Relaxed structures: Fm-3m Ni(100) on P42/mnm MnF2(100)

8 cells of Ni(100) on 3 of MnF2(100), with [011] along [010]; the film is strained by +0.6% and −1.4% in the plane and +0.5% along its normal. The learned potential PET-MAD placed the film on the substrate, for up to three pairs of terminations. DFT then relaxed up to 6 Å on each side of the interface, with the rest of the substrate held and the rest of the film rigid, and the same atoms of each slab alone.

The interface (F48Mn24Ni56), relaxed in r2SCAN+rVV10:
128
Lattice="0 4.8354 0 -9.869 0 0 0 0 44.8" pbc="T T F"
F -6.579 1.47 6.85
F -3.29 1.47 6.85
F 0 1.47 6.85
Mn -8.224 2.418 7.798
Mn -4.935 2.418 7.798
Mn -1.645 2.418 7.798
F -6.579 3.366 8.746
F -3.29 3.366 8.746
F 0 3.366 8.746
F -8.224 0.948 9.267
F -4.935 0.948 9.267
F -1.645 0.948 9.267
Mn -6.579 0 10.215
Mn -3.29 0 10.215
Mn 0 0 10.215
F -8.224 3.887 11.164
F -4.935 3.887 11.164
F -1.645 3.887 11.164
F -6.579 1.47 11.685
F -3.29 1.47 11.685
F 0 1.47 11.685
Mn -8.224 2.418 12.633
Mn -4.935 2.418 12.633
Mn -1.645 2.418 12.633
F -6.579 3.366 13.581
F -3.29 3.366 13.581
F 0 3.366 13.581
F -8.224 0.948 14.103
F -4.935 0.948 14.103
F -1.645 0.948 14.103
Mn -6.579 0 15.051
Mn -3.29 0 15.051
Mn 0 0 15.051
F -8.224 3.887 15.999
F -4.935 3.887 15.999
F -1.645 3.887 15.999
F -6.579 1.47 16.52
F -3.29 1.47 16.52
F 0 1.47 16.52
Mn -8.224 2.418 17.468
Mn -4.935 2.418 17.468
Mn -1.645 2.418 17.468
F -6.579 3.366 18.417
F -3.29 3.366 18.417
F 0 3.366 18.417
F -8.224 0.948 18.938
F -4.935 0.948 18.938
F -1.645 0.948 18.938
Mn -6.579 0 19.886
Mn -3.29 0 19.886
Mn 0 0 19.886
F -1.657 3.82 20.744
F -8.215 3.831 20.758
F -4.935 3.819 20.755
F -6.599 1.414 21.427
F -3.279 1.392 21.443
F -0.001 1.425 21.43
Mn -4.94 2.393 22.274
Mn -8.234 2.47 22.32
Mn -1.643 2.464 22.309
F -0.008 3.611 22.968
F -6.536 3.521 23.057
F -3.34 3.51 23.055
F -8.219 0.995 23.838
F -1.657 1.003 23.843
F -4.951 0.95 23.87
Mn -6.614 4.79 24.681
Mn -3.271 4.814 24.672
Mn -0.005 4.83 24.686
F -8.276 3.446 24.993
F -1.615 3.463 25.005
F -4.94 3.439 25.32
Ni -8.633 3.421 26.917
Ni -1.236 3.42 26.924
Ni -8.646 0.987 27.046
Ni -1.225 0.989 27.048
Ni -6.181 3.405 27.019
Ni -3.687 3.409 27.013
Ni -6.187 0.981 27.094
Ni -3.684 0.983 27.091
Ni -7.411 2.218 28.723
Ni -4.934 2.203 28.741
Ni -2.461 2.219 28.723
Ni -0.001 2.222 28.697
Ni -7.404 4.613 28.727
Ni -4.935 4.616 28.738
Ni -2.468 4.615 28.727
Ni -0.001 4.617 28.706
Ni -8.646 1.003 30.471
Ni -6.177 0.999 30.473
Ni -3.695 0.999 30.473
Ni -1.226 1.003 30.471
Ni -8.642 3.419 30.467
Ni -6.174 3.415 30.482
Ni -3.697 3.415 30.481
Ni -1.23 3.419 30.468
Ni -7.403 2.209 32.214
Ni -4.936 2.209 32.214
Ni -2.469 2.209 32.214
Ni -0.001 2.209 32.214
Ni -7.403 4.627 32.214
Ni -4.936 4.627 32.214
Ni -2.469 4.627 32.214
Ni -0.001 4.627 32.214
Ni -8.637 1 33.957
Ni -6.17 1 33.957
Ni -3.702 1 33.957
Ni -1.235 1 33.957
Ni -8.637 3.418 33.957
Ni -6.17 3.418 33.957
Ni -3.702 3.418 33.957
Ni -1.235 3.418 33.957
Ni -7.403 2.209 35.699
Ni -4.936 2.209 35.699
Ni -2.469 2.209 35.699
Ni -0.001 2.209 35.699
Ni -7.403 4.627 35.699
Ni -4.936 4.627 35.699
Ni -2.469 4.627 35.699
Ni -0.001 4.627 35.699
Ni -8.637 1 37.442
Ni -6.17 1 37.442
Ni -3.702 1 37.442
Ni -1.235 1 37.442
Ni -8.637 3.418 37.442
Ni -6.17 3.418 37.442
Ni -3.702 3.418 37.442
Ni -1.235 3.418 37.442

The strained slab of Fm-3m Ni(100) alone (Ni56), relaxed in r2SCAN+rVV10:
56
Lattice="0 4.8354 0 -9.869 0 0 0 0 24" pbc="T T F"
Ni -8.619 1.121 6.815
Ni -6.152 1.121 6.815
Ni -3.684 1.121 6.815
Ni -1.217 1.121 6.815
Ni -8.619 3.539 6.815
Ni -6.152 3.539 6.815
Ni -3.684 3.539 6.815
Ni -1.217 3.539 6.815
Ni -9.853 2.33 8.497
Ni -7.385 2.33 8.497
Ni -4.918 2.33 8.497
Ni -2.451 2.33 8.497
Ni -9.853 4.748 8.497
Ni -7.385 4.748 8.497
Ni -4.918 4.748 8.497
Ni -2.451 4.748 8.497
Ni -8.619 1.121 10.256
Ni -6.152 1.121 10.256
Ni -3.684 1.121 10.256
Ni -1.217 1.121 10.256
Ni -8.619 3.539 10.256
Ni -6.152 3.539 10.256
Ni -3.684 3.539 10.256
Ni -1.217 3.539 10.256
Ni -9.853 2.33 12
Ni -7.385 2.33 12
Ni -4.918 2.33 12
Ni -2.451 2.33 12
Ni -9.853 4.748 12
Ni -7.385 4.748 12
Ni -4.918 4.748 12
Ni -2.451 4.748 12
Ni -8.619 1.121 13.743
Ni -6.152 1.121 13.743
Ni -3.684 1.121 13.743
Ni -1.217 1.121 13.743
Ni -8.619 3.539 13.743
Ni -6.152 3.539 13.743
Ni -3.684 3.539 13.743
Ni -1.217 3.539 13.743
Ni -9.853 2.33 15.485
Ni -7.385 2.33 15.485
Ni -4.918 2.33 15.485
Ni -2.451 2.33 15.485
Ni -9.853 4.748 15.485
Ni -7.385 4.748 15.485
Ni -4.918 4.748 15.485
Ni -2.451 4.748 15.485
Ni -8.619 1.121 17.228
Ni -6.152 1.121 17.228
Ni -3.684 1.121 17.228
Ni -1.217 1.121 17.228
Ni -8.619 3.539 17.228
Ni -6.152 3.539 17.228
Ni -3.684 3.539 17.228
Ni -1.217 3.539 17.228
